Relaxed structures from a DFT study of a free-standing 0.59 nm thick (001) film of NbAs (I41md); 4 atomic layers, unlike faces with the top one Nb-terminated, with 8.3 H atoms/nm² adsorbed in an ordered layer on the top face

They can include metastable forms, forms that only their symmetry keeps from distorting, and reference structures, such as a clean host or a free molecule. Many lattices were held, and may come from another functional.

A film (2 As, 1 H and 2 Nb atoms), relaxed in PBEsol:
5
Lattice="3.4692 0 0 0 3.4692 0 0 0 18.9" pbc="T T F"
As 2.099 0.009 7.594
Nb 0.364 1.744 8.564
As 2.099 1.744 10.511
Nb 0.364 0.009 11.424
H 2.099 0.009 12.545

A film (2 As, 1 H and 2 Nb atoms), relaxed in r2SCAN:
5
Lattice="3.4692 0 0 0 3.4692 0 0 0 18.9" pbc="T T F"
As 2.099 0.009 7.52
Nb 0.364 1.744 8.542
As 2.099 1.744 10.509
Nb 0.364 0.009 11.462
H 2.099 0.009 12.604

A film (2 As, 1 H and 2 Nb atoms, net moment 0.7 μB), relaxed in r2SCAN:
5
Lattice="3.4692 0 0 0 3.4692 0 0 0 18.9" pbc="T T F"
As 2.099 0.009 7.519
Nb 0.364 1.744 8.541
As 2.099 1.744 10.512
Nb 0.364 0.009 11.463
H 2.099 0.009 12.603

A film (2 As, 1 H and 2 Nb atoms), relaxed in PBEsol:
5
Lattice="3.4692 0 0 0 3.4692 0 0 0 18.9" pbc="T T F"
As 1.866 0.006 7.257
Nb 0.131 1.74 8.252
As 1.866 1.74 10.192
Nb 0.131 0.006 11.175
H 0.131 1.74 12.219

A film (2 As, 1 H and 2 Nb atoms), relaxed in r2SCAN:
5
Lattice="3.4692 0 0 0 3.4692 0 0 0 18.9" pbc="T T F"
As 1.866 0.006 7.197
Nb 0.131 1.74 8.231
As 1.866 1.74 10.193
Nb 0.131 0.006 11.201
H 0.131 1.74 12.273

A film (2 As, 1 H and 2 Nb atoms, net moment 0.8 μB), relaxed in r2SCAN:
5
Lattice="3.4692 0 0 0 3.4692 0 0 0 18.9" pbc="T T F"
As 1.866 0.006 7.204
Nb 0.131 1.74 8.241
As 1.866 1.74 10.203
Nb 0.131 0.006 11.192
H 0.131 1.74 12.253
